Relaxed structures from a DFT study of an O vacancy holding one H in amorphous Ga-Zn oxide (Ga:Zn = 1:1)

They can include metastable forms and reference structures, such as a clean host or a free molecule. Learned potentials proposed many of the starting structures, and made any amorphous part.

A periodic cell (Ga36HO89Zn36, charge +1), relaxed in HSE06:
162
Lattice="12.7133 0 0 0 12.7133 0 0 0 12.7133" pbc="T T T"
O 2.897 1.54 0.149
Zn 3.655 8.959 0.063
Zn 2.643 12.181 0.144
Ga 6.89 9.332 0.26
O 9.691 3.533 0.416
Ga 4.462 6.045 0.409
O 5.207 9.881 0.63
O 8.012 10.742 0.564
O 12.501 9.1 0.694
O 2.981 4.999 0.835
O 0.379 6.455 0.779
Zn 5 1.788 0.853
Ga 1.397 2.353 0.873
O 5.793 12.637 1.012
O 7.039 2.521 1.076
Zn 12.344 12.338 1.098
Ga 7.696 12.473 1.145
O 7.515 7.936 1.269
O 10.713 11.364 1.419
Ga 6.379 4.154 1.494
O 0.038 1.382 1.572
O 2.957 8.101 1.672
Zn 9.342 8.196 1.683
Zn 9.596 4.798 1.839
Zn 1.117 7.932 1.81
Ga 4.956 11.177 1.927
O 3.143 11.465 1.914
O 10.341 6.558 2.065
O 4.814 3.315 2.205
O 5.131 6.34 2.159
Ga 11.728 9.829 2.288
O 1.749 3.136 2.501
O 0.204 11.146 2.628
Ga 3.144 4.274 2.708
O 7.596 4.902 2.664
Zn 6.965 6.809 2.7
O 8.209 12.71 2.859
O 10.042 9.44 3.036
Ga 3.816 7.314 3.058
Zn 9.889 11.837 3.205
O 12.572 8.245 3.315
O 6.028 10.772 3.323
Ga 1.842 11.375 3.292
Zn 0.544 1.697 3.477
O 9.931 3.845 3.521
Ga 11.437 6.737 3.516
O 2.792 5.879 3.612
O 12.44 5.231 3.825
Ga 5.189 2.474 3.884
O 4.92 0.714 4.011
O 1.735 0.303 4.086
Zn 6.665 12.472 4.064
Ga 8.224 3.776 4.162
Ga 11.591 3.643 4.322
O 4.51 8.422 4.307
O 2.005 9.82 4.311
O 7.575 7.662 4.416
Zn 6.309 9.225 4.367
O 6.877 2.618 4.535
O 3.823 3.522 4.504
Zn 9.489 8.636 4.721
Zn 1.324 5.721 4.784
O 10.707 12.297 4.871
Zn 3.328 0.326 5.138
O 10.711 7.2 5.145
Zn 0.452 8.91 5.131
H 1.07 3.362 5.338
Ga 3.502 9.634 5.298
Zn 10.881 1.308 5.585
O 8.19 4.925 5.645
O 9.232 2.405 5.848
O 3.868 11.316 5.833
Ga 7.473 6.596 5.938
O 1.435 3.985 5.995
O 0.931 7.052 6.145
O 7.034 12.418 6.053
Zn 7.497 1.594 6.224
Ga 3.195 3.275 6.173
O 9.486 9.834 6.189
O 11.247 4.465 6.276
O 6.266 9.623 6.3
Zn 11.12 11.024 6.266
Zn 11.603 6.422 6.631
O 12.694 9.969 6.641
O 2.933 1.555 6.657
Ga 9.489 4.019 6.687
O 5.7 6.62 6.694
Zn 8.038 10.939 6.774
Zn 5.459 11.461 6.825
O 3.493 8.576 6.886
O 11.633 1.832 7.349
Ga 5.34 8.405 7.291
Zn 12.55 3.539 7.447
O 4.463 3.815 7.373
O 8.389 7.032 7.426
Ga 2.179 7.408 7.453
Zn 9.141 8.713 7.845
Ga 4.938 5.474 7.946
O 6.94 2.245 7.978
O 10.841 11.864 8.108
Zn 0.968 10.37 8.217
Zn 5.112 2.232 8.331
O 3.142 6.023 8.315
Zn 2.257 1.072 8.358
O 9.055 4.148 8.452
O 11.682 6.294 8.601
O 8.151 10.247 8.591
Ga 10.922 0.881 8.734
O 5.18 11.044 8.697
Zn 7.876 5.797 8.847
O 1.267 8.292 8.782
O 2.07 11.837 8.846
O 1.079 3.715 8.91
O 5.721 8.503 9.044
O 10.681 8.917 9.017
Ga 8.224 2.655 9.213
O 4.084 0.997 9.271
Ga 12.188 7.928 9.289
O 9.177 1.077 9.465
O 6.014 5.515 9.453
Ga 10.857 10.671 9.489
Ga 3.797 11.826 9.542
Ga 2.48 4.729 9.568
Ga 6.642 10.123 9.607
Ga 10.687 5.408 9.968
O 12.648 10.621 10.045
O 12.017 1.072 10.174
O 11.281 3.655 10.218
O 9.09 6.312 10.185
O 1.757 1.553 10.302
Ga 0.215 2.717 10.307
O 3.808 3.677 10.279
Zn 5.718 7.297 10.517
Zn 0.708 12.464 10.476
O 6.961 11.713 10.645
Zn 2.014 7.705 10.68
Ga 8.602 12.506 10.732
O 7.646 3.185 10.854
O 1.842 5.824 10.895
O 9.944 11.292 10.928
Ga 3.486 1.9 10.963
Zn 5.752 3.854 10.995
O 12.625 8.124 11.058
Zn 8.841 7.812 11.229
O 7.117 8.761 11.19
O 3.851 11.943 11.355
O 2.285 9.356 11.537
O 5.236 1.882 11.623
O 11.232 5.827 11.71
Zn 5.639 12.627 11.651
O 4.331 7.289 11.82
Ga 0.543 9.893 11.772
Zn 11.268 3.948 12.217
O 0.612 3.521 12.253
O 0.807 11.714 12.328
O 8.471 0.686 12.384
Ga 8.302 2.545 12.474
Ga 11.716 7.393 12.546
O 10.075 8.463 12.528
O 5.862 4.938 12.635
Ga 1.396 5.258 12.597
Zn 9.85 10.472 12.674

A periodic cell (Ga36HO89Zn36, charge +1), relaxed in r2SCAN:
162
Lattice="12.7133 0 0 0 12.7133 0 0 0 12.7133" pbc="T T T"
Zn 3.665 9.003 0.011
Zn 2.635 12.197 0.167
O 2.872 1.566 0.256
Ga 6.907 9.323 0.256
O 9.681 3.53 0.428
Ga 4.499 6.082 0.39
O 5.22 9.885 0.619
O 8.028 10.736 0.576
O 12.521 9.087 0.699
O 3.023 5.03 0.814
O 0.392 6.432 0.799
Zn 4.994 1.778 0.885
Ga 1.328 2.334 0.897
O 5.795 12.637 1.019
O 7.043 2.503 1.085
Zn 12.352 12.328 1.12
Ga 7.704 12.473 1.148
O 7.511 7.93 1.293
O 10.724 11.347 1.413
Ga 6.399 4.15 1.476
O 2.981 8.145 1.63
O 0.051 1.361 1.715
Zn 9.345 8.183 1.698
Zn 9.595 4.799 1.845
Zn 1.149 7.924 1.806
Ga 4.963 11.169 1.932
O 3.147 11.469 1.925
O 10.383 6.548 2.029
O 4.813 3.331 2.199
O 5.102 6.323 2.186
Ga 11.742 9.808 2.294
O 1.632 3.442 2.445
H 0.895 4.06 2.68
Ga 3.258 4.413 2.711
O 7.6 4.903 2.667
Zn 6.947 6.804 2.721
O 0.201 11.145 2.66
O 8.217 12.703 2.87
Ga 3.803 7.381 3.055
O 10.042 9.446 3.053
Zn 9.857 11.745 3.207
O 12.59 8.213 3.3
O 6.04 10.78 3.333
Ga 1.856 11.359 3.307
O 9.938 3.846 3.527
Ga 11.515 6.652 3.473
O 2.73 5.969 3.596
Zn 0.241 1.452 3.709
O 12.521 5.094 3.703
Ga 5.158 2.485 3.907
O 4.891 0.716 4.014
O 1.708 0.295 4.11
Zn 6.656 12.496 4.061
Ga 8.225 3.758 4.165
O 4.545 8.448 4.307
O 2.021 9.79 4.303
Ga 11.579 3.591 4.383
O 7.599 7.652 4.418
Zn 6.357 9.23 4.362
O 6.862 2.603 4.53
O 3.757 3.538 4.452
Zn 9.547 8.565 4.728
O 10.726 12.267 4.842
Zn 1.349 5.6 4.88
O 10.755 7.101 5.097
Zn 0.465 8.873 5.131
Zn 3.309 0.346 5.172
Ga 3.515 9.64 5.311
Zn 10.872 1.288 5.56
O 8.19 4.899 5.656
O 9.225 2.378 5.846
Ga 7.484 6.579 5.94
O 3.859 11.329 5.851
O 7.037 12.406 6.045
Ga 3.057 3.332 6.143
O 1.445 4.132 6.117
O 0.909 7.075 6.121
Zn 7.487 1.583 6.226
O 11.257 4.424 6.21
O 9.501 9.793 6.179
Zn 11.13 10.999 6.248
O 6.274 9.629 6.297
Zn 11.643 6.378 6.628
O 12.704 9.958 6.633
O 2.965 1.578 6.679
Ga 9.51 3.997 6.688
O 5.71 6.614 6.682
Zn 8.043 10.91 6.744
Zn 5.464 11.469 6.833
O 3.495 8.566 6.887
O 11.649 1.823 7.315
Zn 0.026 3.442 7.251
O 4.461 3.813 7.287
Ga 5.346 8.393 7.281
O 8.421 7.012 7.422
Ga 2.17 7.385 7.438
Ga 4.933 5.446 7.919
Zn 9.139 8.699 7.857
O 6.915 2.245 7.964
O 10.837 11.847 8.081
Zn 5.056 2.224 8.229
Zn 0.975 10.361 8.212
O 3.155 6.037 8.335
Zn 2.247 1.102 8.373
O 9.074 4.141 8.458
O 11.676 6.27 8.589
O 8.167 10.257 8.582
Ga 10.922 0.875 8.697
O 5.175 11.038 8.702
Zn 7.867 5.785 8.836
O 1.261 8.283 8.773
O 2.061 11.848 8.844
O 1.075 3.67 8.92
O 5.76 8.492 9.03
O 10.664 8.895 9.049
Ga 8.206 2.645 9.199
O 4.084 1.012 9.273
Ga 12.183 7.902 9.291
O 9.174 1.069 9.441
O 6.014 5.492 9.44
Ga 2.465 4.715 9.543
Ga 10.854 10.665 9.479
Ga 3.794 11.841 9.545
Ga 6.654 10.121 9.604
Ga 10.673 5.371 9.946
O 12.648 10.618 10.042
O 12.015 1.041 10.146
O 9.078 6.291 10.185
Ga 0.184 2.7 10.281
O 11.247 3.619 10.255
O 3.805 3.686 10.284
O 1.752 1.538 10.363
Zn 5.747 7.279 10.492
Zn 0.717 12.45 10.47
Zn 2.025 7.699 10.664
O 6.956 11.712 10.653
Ga 8.605 12.504 10.72
O 7.628 3.176 10.846
O 1.832 5.819 10.879
O 9.947 11.287 10.926
Ga 3.486 1.911 10.97
Zn 5.742 3.863 10.968
O 12.633 8.113 11.064
Zn 8.877 7.82 11.195
O 7.142 8.761 11.184
O 3.833 11.984 11.369
O 2.292 9.372 11.491
O 5.215 1.887 11.66
O 11.242 5.825 11.689
Zn 5.641 12.635 11.655
O 4.358 7.32 11.795
Ga 0.538 9.887 11.766
Zn 11.255 3.962 12.232
O 0.587 3.518 12.302
O 0.802 11.719 12.345
O 8.479 0.681 12.379
Ga 8.297 2.54 12.465
O 10.075 8.455 12.535
O 5.893 4.955 12.62
Ga 1.418 5.254 12.585
Ga 11.72 7.376 12.557
Zn 9.861 10.459 12.666

A periodic cell (Ga36HO89Zn36, charge +1), relaxed in HSE06:
162
Lattice="12.7133 0 0 0 12.7133 0 0 0 12.7133" pbc="T T T"
Zn 3.671 8.974 0.024
O 2.865 1.573 0.25
Zn 2.639 12.207 0.167
Ga 6.908 9.316 0.256
O 9.68 3.524 0.422
Ga 4.504 6.069 0.401
O 5.224 9.883 0.612
O 8.025 10.73 0.568
O 12.52 9.094 0.685
O 3.023 5.031 0.823
O 0.399 6.444 0.783
Zn 4.995 1.773 0.881
Ga 1.327 2.341 0.891
O 5.797 12.629 1.014
O 7.041 2.501 1.077
Zn 12.358 12.324 1.114
Ga 7.701 12.462 1.143
O 7.515 7.929 1.294
O 10.729 11.347 1.415
Ga 6.399 4.138 1.483
O 0.059 1.361 1.703
O 2.98 8.144 1.652
Zn 9.354 8.162 1.692
Zn 1.146 7.93 1.797
Zn 9.592 4.775 1.859
Ga 4.964 11.162 1.921
O 3.152 11.467 1.922
O 10.372 6.526 2.052
O 4.816 3.327 2.203
O 5.103 6.322 2.19
Ga 11.743 9.807 2.285
O 1.631 3.446 2.442
O 0.212 11.132 2.642
H 0.898 4.058 2.681
Ga 3.261 4.406 2.713
O 7.593 4.893 2.67
Zn 6.952 6.797 2.718
O 8.209 12.691 2.861
O 10.054 9.43 3.039
Ga 3.804 7.368 3.062
Zn 9.866 11.773 3.202
O 12.59 8.213 3.292
O 6.029 10.769 3.324
Ga 1.859 11.349 3.3
O 9.925 3.828 3.54
Ga 11.514 6.659 3.475
O 2.743 5.955 3.604
Zn 0.252 1.439 3.695
O 12.513 5.099 3.708
Ga 5.161 2.486 3.91
O 4.895 0.724 4.01
O 1.712 0.277 4.107
Zn 6.647 12.479 4.057
Ga 8.215 3.765 4.176
O 4.533 8.439 4.312
O 2.025 9.792 4.304
O 3.76 3.532 4.449
Ga 11.571 3.601 4.39
O 7.591 7.648 4.422
Zn 6.338 9.225 4.37
O 6.855 2.618 4.541
Zn 9.55 8.57 4.721
O 10.746 12.274 4.837
Zn 1.349 5.593 4.88
O 10.769 7.116 5.099
Zn 0.473 8.872 5.128
Zn 3.31 0.345 5.166
Ga 3.513 9.637 5.311
Zn 10.855 1.289 5.577
O 8.189 4.908 5.659
O 3.86 11.324 5.842
O 9.214 2.378 5.857
Ga 7.478 6.584 5.945
O 7.034 12.401 6.039
Ga 3.064 3.335 6.139
O 1.451 4.122 6.112
O 0.919 7.072 6.123
Zn 7.476 1.581 6.231
O 11.246 4.426 6.218
O 9.498 9.801 6.169
O 6.263 9.626 6.302
Zn 11.128 11.005 6.252
Zn 11.649 6.374 6.625
O -0.001 9.972 6.622
O 2.984 1.585 6.677
Ga 9.501 3.993 6.689
O 5.708 6.622 6.695
Zn 8.036 10.907 6.744
Zn 5.457 11.466 6.831
O 3.494 8.566 6.886
Zn 0.028 3.44 7.247
O 11.646 1.824 7.325
O 4.458 3.831 7.284
Ga 5.34 8.398 7.291
O 8.404 7.024 7.426
Ga 2.174 7.387 7.438
Zn 9.143 8.708 7.848
Ga 4.931 5.456 7.927
O 6.901 2.211 7.978
O 10.839 11.856 8.091
Zn 5.04 2.236 8.221
Zn 0.976 10.372 8.203
O 3.153 6.04 8.339
Zn 2.255 1.092 8.364
O 9.045 4.119 8.447
O 11.678 6.289 8.593
O 8.151 10.251 8.577
Ga 10.918 0.88 8.705
O 5.174 11.059 8.705
Zn 7.884 5.777 8.839
O 1.263 8.285 8.766
O 2.065 11.853 8.842
O 1.074 3.683 8.923
O 5.728 8.516 9.042
O 10.682 8.917 9.02
Ga 8.191 2.631 9.199
O 4.077 1.017 9.275
Ga 12.186 7.922 9.279
O 9.173 1.067 9.449
O 6.017 5.507 9.436
Ga 2.467 4.719 9.546
Ga 10.864 10.674 9.482
Ga 3.792 11.851 9.546
Ga 6.645 10.131 9.598
Ga 10.699 5.393 9.959
O 12.654 10.623 10.043
O 12.016 1.056 10.145
O 9.096 6.289 10.183
Ga 0.187 2.709 10.273
O 11.261 3.64 10.254
O 3.806 3.685 10.275
O 1.749 1.55 10.358
Zn 5.744 7.288 10.494
Zn 0.714 12.462 10.472
Zn 2.012 7.703 10.65
O 6.959 11.709 10.653
Ga 8.606 12.499 10.723
O 7.625 3.158 10.848
O 1.848 5.82 10.887
O 9.946 11.283 10.923
Ga 3.482 1.914 10.964
Zn 5.743 3.857 10.982
O 12.632 8.123 11.049
Zn 8.865 7.797 11.221
O 7.142 8.747 11.189
O 3.831 11.988 11.363
O 2.293 9.358 11.507
O 5.204 1.885 11.658
O 11.247 5.834 11.699
Zn 5.638 12.633 11.652
O 4.37 7.305 11.813
Ga 0.552 9.894 11.762
Zn 11.254 3.966 12.227
O 0.591 3.529 12.308
O 0.808 11.721 12.338
O 8.476 0.675 12.379
Ga 8.299 2.533 12.465
Ga 11.734 7.39 12.543
O 10.083 8.449 12.537
O 5.893 4.945 12.634
Ga 1.424 5.257 12.586
Zn 9.859 10.459 12.668

A periodic cell (Ga36HO89Zn36, charge +1), relaxed in r2SCAN:
162
Lattice="12.7133 0 0 0 12.7133 0 0 0 12.7133" pbc="T T T"
Zn 2.665 12.22 0.141
O 3.095 1.494 0.295
Ga 4.445 6.132 0.329
Ga 6.968 9.262 0.334
Ga 1.407 2.333 0.526
O 9.593 3.567 0.458
O 8.068 10.723 0.536
O 5.292 9.898 0.608
O 12.531 9.216 0.676
Zn 5.035 1.808 0.775
O 2.954 5.139 0.8
O 5.817 12.62 0.945
O 6.956 2.569 1.04
O 0.388 6.642 0.991
Zn 12.371 12.282 1.068
Ga 7.702 12.452 1.089
O 0.225 1.282 1.447
O 10.741 11.321 1.41
Ga 6.332 4.246 1.461
O 7.551 8.034 1.566
O 3.098 8.15 1.575
Zn 1.311 8.442 1.717
Zn 9.403 8.15 1.822
Zn 9.473 4.777 1.912
Ga 5 11.183 1.917
O 3.165 11.397 1.892
O 4.772 3.412 2.117
O 5.138 6.344 2.104
O 10.403 6.49 2.079
O 1.762 3.156 2.26
Ga 11.733 9.863 2.327
Ga 3.098 4.322 2.626
Ga 12.151 6.574 2.631
O 0.273 11.14 2.638
O 7.545 4.892 2.712
O 8.252 0.018 2.794
Zn 6.92 6.783 2.839
Ga 3.808 7.287 3.022
Zn 1.253 1.54 3.09
O 10.073 9.466 3.147
O 12.642 8.285 3.214
Zn 9.783 11.64 3.171
O 6.078 10.742 3.313
Ga 1.923 11.272 3.322
O 2.696 5.914 3.559
O 4.996 0.702 3.7
Ga 5.108 2.504 3.744
O 9.881 3.997 3.662
O 12.498 5.252 3.795
Zn 6.723 12.479 3.968
O 1.86 0.189 4.177
O 2.064 9.656 4.24
Ga 8.149 3.78 4.331
O 4.599 8.338 4.274
Zn 6.395 9.181 4.344
O 3.676 3.45 4.367
O 7.628 7.601 4.532
O 6.65 2.775 4.638
Ga 10.86 5.156 4.664
Zn 9.617 8.403 4.75
O 10.607 12.162 4.839
Zn 1.377 5.495 4.914
Zn 3.59 0.31 4.995
Zn 0.497 8.761 5.095
O 10.708 6.91 5.281
Ga 3.57 9.53 5.253
Zn 10.298 1.062 5.597
O 8.946 2.393 5.663
O 3.882 11.252 5.69
O 8.34 4.935 5.779
O 7.051 12.414 5.934
Ga 3.178 3.297 6.108
O 1.519 4.009 6.109
Ga 7.519 6.543 6.079
Zn 7.189 1.651 6.223
O 0.944 7.028 6.169
O 9.491 9.7 6.165
Zn 11.111 10.889 6.215
O 6.262 9.636 6.292
O 11.272 4.5 6.397
O 3.541 1.505 6.555
O 12.71 9.898 6.555
Zn 8.057 10.896 6.616
Zn 5.457 11.5 6.686
O 5.695 6.621 6.77
Ga 9.678 3.636 6.871
Zn 11.744 6.458 6.86
O 3.527 8.56 6.883
H 0.714 1.496 7.156
O 10.951 2.079 7.247
Zn 0.103 3.207 7.163
Ga 5.38 8.399 7.321
O 4.426 3.866 7.365
Ga 2.198 7.408 7.472
O 8.268 7.084 7.629
Zn 2.059 0.924 7.774
Zn 9.095 8.739 7.912
Ga 4.9 5.472 8.019
O 10.784 11.865 7.992
O 6.697 1.985 8.05
Zn 4.821 2.079 8.144
Zn 0.959 10.35 8.141
O 8.858 3.951 8.45
O 3.133 6.104 8.464
O 8.126 10.374 8.51
Ga 10.752 0.883 8.627
O 5.149 11.416 8.584
O 1.99 11.873 8.718
O 11.811 6.316 8.768
O 1.316 8.361 8.789
O 1.019 3.699 8.95
Zn 7.927 5.658 8.924
O 10.713 8.95 8.967
O 5.645 8.728 9.1
Ga 7.99 2.517 9.23
O 3.52 1.193 9.258
Ga 12.249 8.009 9.325
Ga 6.53 10.376 9.389
Ga 10.865 10.716 9.426
O 9.072 1.01 9.477
O 6.01 5.552 9.507
Ga 3.673 12.003 9.48
Ga 2.348 4.78 9.629
O 12.111 1.087 9.788
O 12.659 10.687 9.958
Ga 10.838 5.423 10.113
Ga 0.111 2.748 10.258
O 9.176 6.17 10.252
O 11.2 3.634 10.393
O 3.675 3.807 10.443
Zn 0.721 12.553 10.422
Zn 5.806 7.351 10.497
Zn 2.281 7.711 10.653
O 6.926 11.644 10.701
Ga 8.571 12.446 10.75
O 7.559 3.197 10.855
O 1.673 5.929 10.927
O 9.977 11.294 10.909
Ga 3.365 2.011 11.001
Zn 5.671 3.895 10.957
O 12.609 8.246 11.085
O 1.459 1.768 11.151
O 3.81 11.893 11.287
Zn 8.864 7.602 11.361
O 7.176 8.461 11.387
O 5.194 1.863 11.458
O 2.315 9.388 11.505
Zn 5.569 12.628 11.614
O 4.243 7.33 11.67
Ga 0.583 9.961 11.668
O 11.358 5.888 11.844
O 0.838 11.74 12.26
O 8.461 0.7 12.358
Zn 11.235 3.984 12.4
Ga 8.238 2.565 12.453
O 0.463 3.776 12.483
Ga 11.729 7.54 12.544
O 5.86 5.025 12.574
O 10.055 8.444 12.622
Zn 9.888 10.434 12.639
Ga 1.331 5.389 12.663
Zn 3.761 9.077 12.659

A periodic cell (Ga36HO89Zn36, charge +1), relaxed in HSE06:
162
Lattice="12.7133 0 0 0 12.7133 0 0 0 12.7133" pbc="T T T"
Zn 2.664 12.224 0.135
O 3.073 1.501 0.288
Ga 4.451 6.114 0.339
Ga 6.966 9.247 0.351
O 9.601 3.555 0.451
O 8.057 10.72 0.509
Ga 1.403 2.344 0.556
O 5.292 9.895 0.596
O 12.533 9.217 0.668
Zn 5.025 1.802 0.776
O 2.956 5.139 0.817
O 5.814 12.613 0.94
O 6.962 2.559 1.032
O 0.383 6.646 0.994
Zn 12.374 12.284 1.063
Ga 7.697 12.441 1.077
O 10.745 11.316 1.402
O 0.204 1.294 1.454
Ga 6.34 4.224 1.464
O 7.551 8.062 1.617
O 3.093 8.152 1.598
Zn 1.304 8.437 1.724
Zn 9.411 8.137 1.827
Zn 9.478 4.746 1.922
Ga 4.995 11.171 1.904
O 3.166 11.401 1.889
O 4.781 3.4 2.12
O 5.141 6.343 2.107
O 10.396 6.47 2.095
O 1.781 3.137 2.289
Ga 11.735 9.862 2.315
Ga 3.108 4.314 2.637
Ga 12.141 6.579 2.63
O 0.282 11.129 2.62
O 7.548 4.876 2.71
Zn 6.929 6.763 2.842
O 8.242 12.709 2.78
Ga 3.812 7.277 3.026
Zn 1.201 1.535 3.108
O 10.09 9.46 3.141
O 12.639 8.284 3.211
Zn 9.799 11.658 3.162
O 6.058 10.735 3.307
Ga 1.923 11.27 3.316
O 2.708 5.906 3.562
O 4.993 0.716 3.708
O 9.88 3.99 3.679
Ga 5.121 2.51 3.752
O 12.49 5.263 3.797
Zn 6.709 12.469 3.954
O 1.849 0.181 4.172
O 2.067 9.664 4.24
Ga 8.151 3.781 4.346
O 4.588 8.332 4.281
Zn 6.38 9.172 4.344
O 3.712 3.477 4.375
O 7.621 7.596 4.542
O 6.663 2.767 4.636
Ga 10.856 5.16 4.666
Zn 9.618 8.404 4.75
O 10.631 12.183 4.823
Zn 1.374 5.502 4.907
Zn 3.577 0.314 4.985
Zn 0.506 8.77 5.096
O 10.702 6.905 5.287
Ga 3.568 9.531 5.253
Zn 10.323 1.086 5.58
O 8.949 2.395 5.668
O 3.878 11.252 5.676
O 8.333 4.939 5.784
O 7.047 12.409 5.92
Ga 3.19 3.312 6.102
O 1.531 4.01 6.09
Ga 7.516 6.546 6.086
Zn 7.198 1.641 6.224
O 0.953 7.032 6.175
O 9.492 9.711 6.154
Zn 11.11 10.904 6.21
O 6.25 9.635 6.293
O 11.268 4.498 6.395
O 3.534 1.52 6.545
O 0.003 9.919 6.543
Zn 8.05 10.893 6.609
Zn 5.45 11.498 6.671
O 5.696 6.63 6.786
Ga 9.681 3.63 6.873
Zn 11.752 6.45 6.858
O 3.527 8.563 6.884
H 0.699 1.502 7.148
O 10.949 2.078 7.243
Zn 0.119 3.221 7.153
Ga 5.378 8.404 7.331
O 4.423 3.881 7.366
Ga 2.202 7.413 7.476
O 8.265 7.092 7.63
Zn 2.061 0.928 7.759
Zn 9.096 8.75 7.905
O 6.692 1.974 8.05
Ga 4.901 5.48 8.028
O 10.782 11.869 7.995
Zn 4.815 2.094 8.136
Zn 0.959 10.36 8.134
O 8.845 3.935 8.44
O 3.131 6.108 8.468
O 8.11 10.378 8.496
Ga 10.746 0.884 8.62
O 5.13 11.428 8.569
O 1.985 11.888 8.713
O 11.813 6.332 8.77
O 1.316 8.365 8.787
O 1.026 3.714 8.944
Zn 7.943 5.659 8.925
O 10.726 8.965 8.946
O 5.647 8.747 9.107
Ga 7.984 2.507 9.225
O 3.521 1.205 9.256
Ga 12.25 8.023 9.321
Ga 6.515 10.406 9.361
Ga 10.872 10.721 9.425
O 9.073 1.008 9.474
O 6.016 5.56 9.504
Ga 3.665 12.023 9.471
Ga 2.35 4.787 9.638
O 12.11 1.089 9.77
O 12.661 10.687 9.959
Ga 10.864 5.434 10.12
Ga 0.118 2.742 10.231
O 9.197 6.158 10.251
O 11.231 3.648 10.396
O 3.674 3.808 10.44
Zn 0.713 12.558 10.42
Zn 5.8 7.359 10.503
Zn 2.273 7.713 10.655
O 6.92 11.66 10.675
Ga 8.571 12.442 10.745
O 7.555 3.172 10.853
O 1.679 5.925 10.943
O 9.969 11.286 10.899
Ga 3.353 2.018 11
Zn 5.673 3.889 10.97
O 1.451 1.784 11.14
O 12.606 8.254 11.078
O 3.8 11.908 11.271
Zn 8.864 7.556 11.398
O 7.177 8.396 11.439
O 5.175 1.864 11.468
O 2.313 9.379 11.526
Zn 5.562 12.627 11.611
O 4.24 7.311 11.685
Ga 0.59 9.964 11.668
O 11.363 5.894 11.851
O 0.834 11.743 12.253
O 8.46 0.691 12.353
Zn 11.247 3.981 12.396
Ga 8.245 2.555 12.451
O 0.472 3.785 12.53
Ga 11.74 7.546 12.539
O 5.862 5.012 12.589
O 10.062 8.431 12.633
Zn 9.88 10.428 12.636
Ga 1.336 5.391 12.679
Zn 3.763 9.041 12.676
